Relaxed structures: P42/mnm MgSb2O6(001) on Fd-3m Ge(100)

4 cells of MgSb2O6(001) on 5 of Ge(100), with [010] along [01-3]; the film is strained by −3.8% and −3.8% in the plane and +2.8% along its normal. The learned potential PET-MAD placed the film on the substrate, for up to three pairs of terminations. DFT then relaxed up to 6 Å on each side of the interface, with the rest of the substrate held and the rest of the film rigid, and the same atoms of each slab alone.

The interface (80 Ge, 10 H, 16 Mg, 96 O and 32 Sb atoms), relaxed in r2SCAN+rVV10:
234
Lattice="4.0008 8.0016 0 -8.0016 4.0008 0 0 0 56" pbc="T T F"
H -2.807 2.016 6.995
H -1.188 2.007 7
H -6.807 6.016 6.995
H -5.189 6.008 7
H -2.807 6.016 6.995
H -1.188 6.008 7
H 1.194 6.016 6.995
H 2.812 6.008 7
H -2.807 10.017 6.995
H -1.188 10.009 7
Ge -3.996 2.009 7.939
Ge 0.005 2.009 7.939
Ge -3.996 6.01 7.939
Ge 0.005 6.01 7.939
Ge -3.996 10.011 7.939
Ge 0.003 0.008 9.316
Ge -3.997 4.009 9.316
Ge 0.003 4.009 9.316
Ge -3.997 8.01 9.316
Ge 0.003 8.01 9.316
Ge -5.998 4.005 10.726
Ge -1.997 4.005 10.726
Ge 2.004 4.005 10.726
Ge -1.997 8.006 10.726
Ge 2.004 8.006 10.726
Ge -1.999 2.005 12.147
Ge -6 6.005 12.147
Ge -1.999 6.005 12.147
Ge 2.001 6.005 12.147
Ge -2 10.006 12.147
Ge -4.001 2 13.563
Ge 0 2 13.563
Ge -4.001 6.001 13.563
Ge 0 6.001 13.563
Ge -4.001 10.002 13.563
Ge 0 0 14.978
Ge -4.001 4.001 14.978
Ge 0 4.001 14.978
Ge -4.001 8.002 14.978
Ge 0 8.002 14.978
Ge -6.001 4.001 16.392
Ge -2 4.001 16.392
Ge 2 4.001 16.392
Ge -2 8.002 16.392
Ge 2 8.002 16.392
Ge -2 2 17.807
Ge -6.001 6.001 17.807
Ge -2 6.001 17.807
Ge 2 6.001 17.807
Ge -2 10.002 17.807
Ge -4.001 2 19.221
Ge 0 2 19.221
Ge -4.001 6.001 19.221
Ge 0 6.001 19.221
Ge -4.001 10.002 19.221
Ge 0 0 20.636
Ge -4.001 4.001 20.636
Ge 0 4.001 20.636
Ge -4.001 8.002 20.636
Ge 0 8.002 20.636
Ge -6.001 4.001 22.05
Ge -2 4.001 22.05
Ge 2 4.001 22.05
Ge -2 8.002 22.05
Ge 2 8.002 22.05
Ge -2 2 23.465
Ge -6.001 6.001 23.465
Ge -2 6.001 23.465
Ge 2 6.001 23.465
Ge -2 10.002 23.465
Ge -3.985 2.136 24.847
Ge 0.012 1.886 24.866
Ge -3.996 5.933 24.918
Ge 0.027 6.001 24.916
Ge -4.019 10.041 24.866
Ge -3.769 8.002 26.193
Ge 0.016 8.146 26.188
Ge -0.011 3.864 26.266
Ge -7.879 3.965 26.408
Ge -4.008 4.002 26.51
Ge -5.845 8.073 27.41
Ge 1.973 8.399 27.645
Ge -1.881 8.43 27.744
Ge -1.85 4.231 27.847
Ge -5.973 3.175 27.934
Ge 1.533 6.173 28.436
Ge -0.933 6.293 29.064
Ge -2.364 2.362 29.366
O 2.802 5.86 29.741
Ge -6.807 4.672 29.85
Ge -4.654 8.117 29.859
O -3.864 3.048 29.98
O -1.048 6.393 30.815
O -1.627 1.999 30.964
Sb -3.649 5.028 31.101
O -3.348 8.466 31.085
O -3.798 11.729 31.082
Sb 0.362 3.213 31.164
O -5.551 4.665 31.18
O -5.678 7.619 31.241
Sb -1.468 9.013 31.229
Sb 2.293 7.376 31.297
O -3.17 3.96 32.722
O 0.657 2.011 32.773
Mg -6.642 4.132 32.789
O 0.004 4.356 32.796
O 2.756 6.039 32.768
Mg -0.673 6.145 32.81
O -3.845 6.297 32.803
Mg -4.519 8.164 32.804
O -1.921 10.283 32.757
Mg -2.429 2.206 32.859
O -1.093 8.002 32.897
O 2.078 8.394 33.017
Sb -3.573 5.144 34.348
Sb 0.449 3.192 34.372
O -5.41 4.546 34.401
O 0.604 6.52 34.442
Sb 2.438 7.12 34.426
O -5.717 7.773 34.414
O -3.386 8.593 34.447
Sb -1.549 9.204 34.4
O 0.274 9.829 34.439
O -1.388 2.638 34.492
O -1.738 5.733 34.462
O -3.719 11.709 34.465
O 0.839 1.996 35.913
O -3.2 3.993 35.931
O 0.086 4.344 35.947
O -3.958 6.324 35.918
O -1.163 7.997 35.929
O 2.051 8.337 35.949
Sb -2.563 2.167 36.005
Sb -6.554 4.172 35.995
O 2.82 5.965 35.968
Sb -0.559 6.162 35.998
Sb -4.553 8.145 35.997
O -1.928 10.351 35.958
O -1.396 2.547 37.568
Mg 0.444 3.164 37.567
O -5.397 4.548 37.568
Mg -3.557 5.165 37.567
O -1.719 5.781 37.568
O 0.605 6.548 37.568
Mg 2.444 7.165 37.567
O -5.72 7.782 37.568
O -3.396 8.549 37.568
Mg -1.557 9.165 37.567
O 0.282 9.782 37.568
O -3.719 11.783 37.568
Sb -2.557 2.164 39.138
Sb -6.558 4.165 39.138
Sb -0.557 6.165 39.138
Sb -4.558 8.166 39.138
O 0.835 1.994 39.197
O -3.166 3.995 39.197
O 0.056 4.335 39.197
O 2.835 5.995 39.197
O -3.945 6.336 39.197
O -1.166 7.996 39.197
O 2.057 8.336 39.197
O -1.944 10.337 39.197
O -1.387 2.555 40.694
O -5.388 4.555 40.694
O -1.727 5.773 40.694
O 0.614 6.556 40.694
O -5.728 7.774 40.694
O -3.387 8.556 40.694
O 0.274 9.774 40.694
O -3.727 11.774 40.694
Sb 0.443 3.165 40.753
Sb -3.558 5.165 40.753
Sb 2.444 7.166 40.753
Sb -1.557 9.166 40.753
O 0.826 2.003 42.324
Mg -2.557 2.164 42.324
O -3.175 4.004 42.324
Mg -6.558 4.165 42.324
O 0.063 4.327 42.324
O 2.826 6.004 42.324
Mg -0.556 6.165 42.324
O -3.938 6.327 42.324
O -1.174 8.004 42.324
Mg -4.557 8.166 42.324
O 2.064 8.328 42.324
O -1.937 10.328 42.324
O -1.387 2.56 43.931
Sb 0.443 3.164 43.907
O -5.388 4.561 43.931
Sb -3.558 5.164 43.907
O -1.729 5.77 43.931
O 0.614 6.561 43.931
Sb 2.443 7.165 43.907
O -5.729 7.771 43.931
O -3.387 8.561 43.931
Sb -1.558 9.165 43.907
O 0.272 9.771 43.931
O -3.729 11.771 43.931
O 0.83 1.995 45.471
Sb -2.558 2.164 45.463
O -3.171 3.995 45.471
Sb -6.559 4.164 45.463
O 0.058 4.333 45.469
O 2.83 5.996 45.471
Sb -0.558 6.165 45.463
O -3.943 6.333 45.469
O -1.171 7.996 45.471
Sb -4.559 8.165 45.463
O 2.058 8.334 45.469
O -1.943 10.334 45.469
O -1.371 2.562 47.021
O -5.372 4.563 47.021
O -1.745 5.768 47.021
O 0.63 6.563 47.021
O -5.746 7.768 47.021
O -3.371 8.564 47.021
O 0.256 9.768 47.021
O -3.745 11.769 47.021
Mg 0.444 3.162 47.306
Mg -3.557 5.162 47.306
Mg 2.444 7.163 47.306
Mg -1.556 9.163 47.306
Sb -2.556 2.163 48.524
Sb -6.557 4.163 48.524
Sb -0.556 6.164 48.524
Sb -4.557 8.164 48.524
O 0.875 1.867 48.978
O -3.126 3.868 48.978
O 0.012 4.457 48.975
O 2.875 5.868 48.978
O -3.989 6.457 48.975
O -1.126 7.869 48.978
O 2.013 8.458 48.975
O -1.988 10.458 48.975

The strained slab of P42/mnm MgSb2O6(001) alone (16 Mg, 96 O and 32 Sb atoms), relaxed in r2SCAN+rVV10:
144
Lattice="4.0008 8.0016 0 -8.0016 4.0008 0 0 0 32" pbc="T T F"
O -1.188 2.62 6.976
O -5.189 4.62 6.976
O -1.793 5.753 6.976
O 0.813 6.62 6.976
O -5.794 7.753 6.976
O -3.188 8.621 6.976
O 0.207 9.753 6.976
O -3.794 11.754 6.976
Sb 0.51 3.186 7.428
Sb -3.491 5.186 7.428
Sb 2.51 7.187 7.428
Sb -1.49 9.187 7.429
Mg -2.491 2.186 8.656
Mg -6.492 4.186 8.656
Mg -0.49 6.186 8.656
Mg -4.491 8.187 8.656
O 0.906 2.002 8.927
O -3.095 4.002 8.927
O 0.115 4.37 8.926
O 2.907 6.002 8.927
O -3.886 6.37 8.926
O -1.094 8.003 8.927
O 2.115 8.371 8.927
O -1.886 10.372 8.927
O -1.318 2.575 10.483
Sb 0.511 3.186 10.493
O -5.319 4.576 10.483
Sb -3.49 5.187 10.493
O -1.661 5.798 10.484
O 0.682 6.576 10.483
Sb 2.511 7.187 10.492
O -5.662 7.798 10.484
O -3.318 8.577 10.483
Sb -1.489 9.188 10.492
O 0.34 9.799 10.484
O -3.661 11.799 10.484
O 0.905 2.012 12.014
Sb -2.489 2.186 12.042
O -3.095 4.013 12.014
Sb -6.49 4.187 12.042
O 0.118 4.361 12.014
O 2.906 6.013 12.014
Sb -0.489 6.187 12.042
O -3.883 6.361 12.014
O -1.095 8.014 12.014
Sb -4.49 8.188 12.042
O 2.118 8.361 12.014
O -1.883 10.362 12.014
O -1.327 2.57 13.622
Mg 0.512 3.187 13.622
O -5.328 4.57 13.622
Mg -3.489 5.187 13.622
O -1.65 5.804 13.622
O 0.673 6.571 13.622
Mg 2.512 7.188 13.622
O -5.651 7.804 13.622
O -3.328 8.571 13.622
Mg -1.489 9.188 13.622
O 0.35 9.805 13.622
O -3.651 11.805 13.622
Sb -2.489 2.187 15.192
Sb -6.49 4.188 15.192
Sb -0.488 6.188 15.192
Sb -4.489 8.188 15.192
O 0.903 2.017 15.252
O -3.098 4.018 15.252
O 0.125 4.358 15.251
O 2.904 6.018 15.252
O -3.876 6.359 15.251
O -1.097 8.018 15.252
O 2.125 8.359 15.251
O -1.876 10.359 15.251
O -1.318 2.577 16.748
O -5.319 4.578 16.748
O -1.659 5.796 16.748
O 0.682 6.578 16.748
O -5.659 7.796 16.748
O -3.319 8.579 16.748
O 0.342 9.796 16.748
O -3.659 11.797 16.748
Sb 0.511 3.188 16.808
Sb -3.489 5.188 16.808
Sb 2.512 7.188 16.808
Sb -1.489 9.189 16.808
O 0.894 2.026 18.378
Mg -2.489 2.187 18.378
O -3.107 4.026 18.378
Mg -6.489 4.188 18.378
O 0.132 4.349 18.378
O 2.895 6.027 18.378
Mg -0.488 6.188 18.378
O -3.869 6.35 18.378
O -1.106 8.027 18.378
Mg -4.489 8.188 18.378
O 2.132 8.35 18.378
O -1.869 10.351 18.378
O -1.319 2.583 19.986
Sb 0.511 3.187 19.962
O -5.319 4.583 19.986
Sb -3.49 5.187 19.962
O -1.66 5.793 19.986
O 0.682 6.584 19.986
Sb 2.512 7.187 19.962
O -5.661 7.793 19.986
O -3.319 8.584 19.986
Sb -1.489 9.188 19.962
O 0.34 9.793 19.986
O -3.661 11.794 19.986
O 0.898 2.018 21.526
Sb -2.49 2.187 21.518
O -3.103 4.018 21.526
Sb -6.491 4.187 21.518
O 0.126 4.356 21.524
O 2.898 6.019 21.526
Sb -0.49 6.187 21.518
O -3.875 6.356 21.524
O -1.103 8.019 21.526
Sb -4.49 8.188 21.518
O 2.126 8.356 21.524
O -1.874 10.357 21.524
O -1.303 2.585 23.075
O -5.303 4.585 23.075
O -1.676 5.79 23.076
O 0.698 6.586 23.075
O -5.677 7.791 23.076
O -3.303 8.586 23.075
O 0.324 9.791 23.076
O -3.677 11.791 23.076
Mg 0.512 3.185 23.361
Mg -3.489 5.185 23.361
Mg 2.513 7.185 23.361
Mg -1.488 9.186 23.361
Sb -2.488 2.186 24.579
Sb -6.489 4.186 24.579
Sb -0.487 6.186 24.579
Sb -4.488 8.187 24.579
O 0.943 1.89 25.033
O -3.058 3.89 25.033
O 0.081 4.48 25.03
O 2.943 5.891 25.033
O -3.92 6.48 25.03
O -1.058 7.891 25.033
O 2.081 8.48 25.03
O -1.92 10.481 25.03
